Relaxed point defects in Bi7Ta3O18 (P1)

Each is one defect in a periodic cell, named by the atoms that it adds and removes. Nearby atoms may have rearranged, and its site needn't be the most stable one. Unless it was free, the lattice is the bulk crystal's, which may come from another functional.

One interstitial Na atom (Bi28NaO72Ta12, charge +1), loosely relaxed in r2SCAN:
113
Lattice="-6.6454 -7.6149 0.0366 -6.665 7.6111 0.0318 1.1453 3.7917 -16.2097" pbc="T T T"
Bi -12.022 3.811 -16.034
Bi -2.439 1.789 -15.916
Bi -8.99 1.881 -15.932
Bi -8.956 5.679 -15.93
Bi -2.416 5.766 -15.914
O -4.456 -1.66 -15.243
O -7.326 -0.035 -15.176
O -4.51 1.569 -15.197
O -4.528 5.987 -15.211
O -7.352 7.608 -15.179
O -4.458 9.207 -15.232
O -1.22 3.817 -15.141
O -7.893 3.794 -15.038
O -9.056 5.991 -13.66
O -2.427 6.003 -13.67
O -9.053 1.58 -13.635
O -2.423 1.576 -13.649
O -10.732 3.782 -13.594
O -4.096 3.785 -13.623
Ta -4.389 -1.924 -13.128
Bi -7.523 -0.018 -13.104
Ta -11.073 1.873 -13.133
Ta -4.453 1.896 -13.145
Ta -4.439 5.67 -13.116
Bi -7.541 7.598 -13.106
O -6.286 -2.281 -12.977
O -6.336 2.229 -12.966
Bi -1.264 3.791 -13.04
O -6.32 9.84 -13.041
O -4.85 -0.024 -12.944
Bi -7.959 3.785 -12.943
O -6.324 5.328 -12.919
O -4.865 7.59 -12.947
O -3.729 -2.155 -11.379
O -3.766 5.46 -11.364
O -10.474 2.119 -11.333
O -3.84 2.122 -11.35
O -9.471 -0.001 -9.757
O -2.817 0.003 -9.792
O -7.998 2.314 -9.667
O -1.344 2.318 -9.702
Bi -6.265 -3.726 -9.642
O -7.982 -2.278 -9.577
Bi -6.265 3.895 -9.636
O -7.988 5.34 -9.599
Bi -6.679 -0.02 -9.508
Ta -9.833 1.903 -9.495
Ta -3.179 1.906 -9.521
Ta -3.233 5.734 -9.451
Bi -6.696 7.582 -9.506
Ta -3.221 -1.881 -9.448
O -5.229 -1.62 -9.157
O -10.284 3.804 -9.075
O -3.631 3.807 -9.098
O -5.242 5.994 -9.137
O -11.863 1.566 -8.975
O -5.211 1.573 -9.003
O -6.337 -3.867 -7.547
O -3.088 -1.583 -7.488
O -9.754 1.595 -7.463
O -3.095 1.602 -7.492
O -6.355 3.767 -7.54
O -9.761 -1.587 -7.441
O -6.922 0.078 -7.433
O -6.931 7.686 -7.429
Bi -11.961 1.824 -6.685
Bi -5.324 1.846 -6.718
Bi -8.678 3.794 -6.68
Bi -2.03 3.809 -6.726
Bi -5.382 -2.06 -6.243
Bi -8.783 -0.011 -6.166
Bi -2.133 -0.02 -6.208
Bi -5.34 5.591 -6.229
O -10.722 3.796 -5.679
O -4.049 3.809 -5.719
O -4.404 -0.053 -5.492
O -7.768 -2.245 -5.352
O -11.03 -0.045 -5.394
O -7.786 5.374 -5.357
O -7.832 2.282 -5.296
O -1.16 2.297 -5.33
O -5.572 -2.255 -3.892
O -5.576 5.346 -3.868
O -7.151 0.004 -3.816
O -0.52 0.013 -3.815
O -5.58 2.191 -3.652
O -5.569 -5.384 -3.551
Bi -4.626 0.049 -3.355
Ta -7.576 1.894 -3.365
Ta -0.87 1.921 -3.438
Ta -7.549 5.688 -3.37
Bi -4.034 -3.82 -3.336
Ta -7.587 -1.906 -3.338
Bi -4.044 3.728 -3.338
O -9.434 -1.511 -3.161
O -2.758 -1.506 -3.195
Bi -11.132 0.026 -3.205
O -2.812 1.508 -3.172
O -9.471 1.52 -3.149
O -7.836 -3.8 -2.869
O -7.817 3.804 -2.874
Na -2.28 -0.012 -1.565
O -7.012 -1.576 -1.506
O -7.118 6.092 -1.475
O -7.241 -6.078 -1.377
O -7.182 1.584 -1.418
O -4.458 3.83 -1.054
O -4.43 -3.793 -1.032
O -11.13 -0.005 -0.582
O -4.505 0.01 -0.639
Bi -6.612 -3.889 -0.403
Bi -6.619 3.805 -0.404
Bi -6.604 0.004 0

One interstitial Na atom (Bi28NaO72Ta12, charge -1), loosely relaxed in r2SCAN:
113
Lattice="-6.6454 -7.6149 0.0366 -6.665 7.6111 0.0318 1.1453 3.7917 -16.2097" pbc="T T T"
Bi -5.49 11.368 -16.171
Bi -2.437 1.81 -16.056
Bi -2.3 5.69 -16.053
Bi -8.978 1.867 -16.011
Bi -9.025 5.728 -16.017
O -7.901 7.635 -15.744
O -4.501 -1.634 -15.231
O -4.532 1.536 -15.217
O -1.169 3.771 -15.182
O -4.345 5.923 -15.192
O -4.341 9.207 -15.179
O -7.29 -0.004 -15.134
O -7.793 3.832 -15.124
O -2.333 1.644 -13.759
O -8.95 5.937 -13.752
O -2.265 5.969 -13.654
O -8.926 1.598 -13.556
O -10.541 3.775 -13.564
O -3.912 3.771 -13.609
Bi -6.926 7.546 -13.589
Ta -4.355 -1.969 -13.2
Ta -4.396 1.903 -13.238
Bi -7.475 -0.028 -13.096
Ta -10.873 1.893 -13.085
Bi -1.239 3.613 -13.099
Ta -4.189 5.648 -13.088
O -6.145 9.825 -13.135
O -6.181 -2.349 -12.959
O -6.221 2.282 -12.985
Bi -7.89 3.931 -13.038
O -6.113 5.329 -13.005
O -4.666 -0.03 -12.938
O -4.534 7.58 -12.81
Na -2.569 -0.011 -11.894
O -3.621 -2.061 -11.401
O -3.721 2.023 -11.372
O -10.455 2.199 -11.251
O -3.619 5.35 -11.327
O -9.49 0 -9.751
O -2.815 0.005 -9.694
O -1.365 2.316 -9.655
Bi -6.321 -3.747 -9.609
O -8.01 2.303 -9.577
Bi -6.324 3.898 -9.623
O -7.993 5.349 -9.613
O -7.971 -2.255 -9.526
Bi -6.715 -0.037 -9.484
Ta -3.222 1.928 -9.487
Bi -6.716 7.592 -9.508
Ta -3.25 -1.912 -9.417
Ta -9.851 1.892 -9.424
Ta -3.242 5.738 -9.398
O -5.228 -1.613 -9.182
O -5.237 6.006 -9.221
O -3.643 3.806 -9.053
O -5.218 1.556 -8.995
O -10.29 3.805 -9.024
O -11.88 1.568 -8.947
O -6.404 -3.867 -7.52
O -3.063 -1.609 -7.474
O -3.116 1.609 -7.454
O -6.399 3.789 -7.535
O -9.755 -1.578 -7.425
O -6.951 0.06 -7.408
O -9.783 1.575 -7.413
O -6.951 7.655 -7.412
Bi -5.352 1.812 -6.671
Bi -2.074 3.78 -6.667
Bi -12.02 1.819 -6.616
Bi -8.691 3.779 -6.622
Bi -5.449 -2.046 -6.162
Bi -2.17 -0.035 -6.184
Bi -8.826 -0.025 -6.111
Bi -5.464 5.559 -6.115
O -4.112 -3.832 -5.733
O -4.117 3.777 -5.666
O -4.446 -0.031 -5.501
O -11.074 -0.067 -5.416
O -7.792 -2.233 -5.336
O -7.79 2.257 -5.261
O -1.163 2.266 -5.325
O -7.79 5.365 -5.327
O -5.627 -2.291 -3.878
O -0.557 -0.014 -3.804
O -5.641 5.332 -3.804
O -7.198 0.001 -3.74
O -5.611 -5.418 -3.615
Ta -0.911 1.874 -3.387
O -5.63 2.203 -3.449
Bi -4.066 -3.87 -3.341
Ta -7.598 -1.9 -3.304
Ta -7.596 1.897 -3.294
Bi -4.073 3.743 -3.265
Ta -7.639 5.697 -3.267
O -9.467 -1.536 -3.163
O -2.833 -1.526 -3.225
Bi -11.161 0.018 -3.181
Bi -4.506 0.061 -3.22
O -9.523 1.516 -3.185
O -2.854 1.549 -3.199
O -7.86 -3.814 -2.86
O -7.94 3.802 -2.907
O -7.074 -1.571 -1.459
O -7.223 -6.089 -1.398
O -7.212 6.019 -1.409
O -7.415 1.576 -1.316
O -4.598 -3.785 -1.162
O -4.342 3.835 -0.988
O -4.604 0.239 -0.834
O -11.231 -0.185 -0.726
Bi -6.68 -3.856 -0.414
Bi -6.614 3.76 -0.147
Bi -6.63 0.062 0.026

One interstitial Na atom (Bi28NaO72Ta12, atomic moments summing to 0.7 μB), loosely relaxed in r2SCAN:
113
Lattice="-6.6454 -7.6149 0.0366 -6.665 7.6111 0.0318 1.1453 3.7917 -16.2097" pbc="T T T"
Bi -5.476 3.841 -16.174
Bi -12.134 3.762 -16.139
Bi -2.371 1.806 -16.028
Bi -8.992 1.877 -15.987
Bi -8.987 5.717 -15.99
Bi -2.311 5.669 -16.025
O -7.629 7.648 -15.663
O -4.477 -1.654 -15.226
O -7.278 -0.009 -15.172
O -4.487 1.555 -15.215
O -1.204 3.79 -15.152
O -4.431 5.969 -15.218
O -4.41 9.17 -15.207
O -7.841 3.82 -15.098
O -2.316 1.583 -13.715
O -8.954 5.989 -13.704
O -2.315 5.974 -13.702
O -8.968 1.594 -13.615
O -10.573 3.778 -13.586
O -3.933 3.768 -13.627
Bi -7.103 7.566 -13.44
Ta -4.393 -1.978 -13.191
Ta -4.424 1.909 -13.233
Bi -7.498 -0.025 -13.128
Ta -10.932 1.885 -13.118
Bi -1.263 3.651 -13.067
Ta -4.254 5.659 -13.117
O -6.189 9.842 -13.104
O -6.225 -2.346 -12.964
O -4.728 -0.031 -12.964
O -6.255 2.274 -13.001
Bi -7.915 3.9 -13.009
O -6.159 5.309 -12.987
O -4.6 7.583 -12.854
Na -2.744 -0.017 -11.826
O -3.673 -2.071 -11.392
O -3.758 2.022 -11.367
O -3.641 5.386 -11.36
O -10.451 2.171 -11.289
O -9.483 -0.001 -9.755
O -2.852 0.003 -9.661
Bi -6.321 -3.743 -9.611
O -8.021 2.31 -9.596
O -1.379 2.313 -9.647
Bi -6.329 3.896 -9.622
O -8.013 5.348 -9.6
O -7.987 -2.265 -9.536
Bi -6.715 -0.034 -9.481
Ta -9.859 1.888 -9.453
Ta -3.235 1.936 -9.47
Bi -6.739 7.59 -9.503
Ta -3.268 -1.918 -9.391
Ta -3.253 5.74 -9.422
O -5.246 -1.623 -9.165
O -5.249 6.007 -9.225
O -3.661 3.812 -9.07
O -11.885 1.561 -8.961
O -5.232 1.567 -8.979
O -10.308 3.798 -9.031
O -6.385 -3.872 -7.52
O -3.081 -1.614 -7.453
O -6.4 3.774 -7.532
O -9.769 -1.573 -7.437
O -6.95 0.059 -7.41
O -9.783 1.576 -7.429
O -3.125 1.614 -7.443
O -6.949 7.67 -7.404
Bi -5.359 1.826 -6.665
Bi -2.045 3.787 -6.675
Bi -12.008 1.812 -6.64
Bi -8.7 3.779 -6.64
Bi -2.165 -0.019 -6.176
Bi -5.442 5.569 -6.155
Bi -5.431 -2.051 -6.142
Bi -8.821 -0.036 -6.131
O -10.758 3.776 -5.669
O -4.112 3.783 -5.721
O -4.429 -0.044 -5.452
O -11.064 -0.061 -5.397
O -7.788 -2.239 -5.328
O -7.787 2.277 -5.273
O -1.164 2.279 -5.31
O -7.792 5.357 -5.331
O -5.605 -2.293 -3.86
O -5.602 5.334 -3.857
O -7.176 -0.004 -3.762
O -0.531 -0.007 -3.816
O -5.591 -5.414 -3.56
O -5.594 2.202 -3.505
Ta -0.9 1.879 -3.377
Bi -4.042 -3.879 -3.321
Ta -7.583 -1.905 -3.293
Ta -7.564 1.881 -3.343
Bi -4.027 3.742 -3.333
Ta -7.605 5.703 -3.315
O -2.794 -1.527 -3.187
Bi -11.138 0.022 -3.184
Bi -4.484 0.044 -3.212
O -9.494 1.526 -3.172
O -2.836 1.531 -3.186
O -9.446 -1.524 -3.144
O -7.846 -3.813 -2.854
O -7.849 3.801 -2.862
O -7.049 -1.572 -1.457
O -7.068 6.012 -1.463
O -7.237 -6.079 -1.38
O -7.307 1.575 -1.359
O -4.49 -3.796 -1.083
O -4.376 3.848 -1.077
O -4.56 0.127 -0.718
O -11.197 -0.087 -0.638
Bi -6.627 -3.858 -0.398
Bi -6.578 3.765 -0.433
